Relaxed crystal structures

LiN3 (P6/mmm), relaxed in r2SCAN:
{"group": "P6/mmm", "cell": {"a": 5.653, "c": 4.154}, "sites": [["Li", "2c", "1/3", "2/3", 0], ["N", "6i", 0.5, 0, 0.3634]]}

LiN3 (C2/m), relaxed in r2SCAN:
{"group": "C2/m", "cell": {"a": 5.034, "b": 9.125, "c": 4.425, "beta": 114.36}, "sites": [["Li", "4g", 0, 0.3314, 0], ["N", "4i", 0.4726, 0, 0.3625], ["N", "8j", 0.443, 0.312, 0.359]]}

LiN3 (R-3m), relaxed in r2SCAN:
{"group": "R-3m", "cell": {"a": 6.21, "c": 12.866}, "sites": [["Li", "9e", 0.5, 0, 0], ["N", "3b", 0, 0, 0.5], ["N", "6c", 0, 0, 0.4096], ["N", "18h", 0.4864, 0.5136, 0.4571]]}

NaN3 (P6/mmm), relaxed in r2SCAN:
{"group": "P6/mmm", "cell": {"a": 6.114, "c": 4.611}, "sites": [["Na", "2c", "1/3", "2/3", 0], ["N", "6i", 0.5, 0, 0.3768]]}
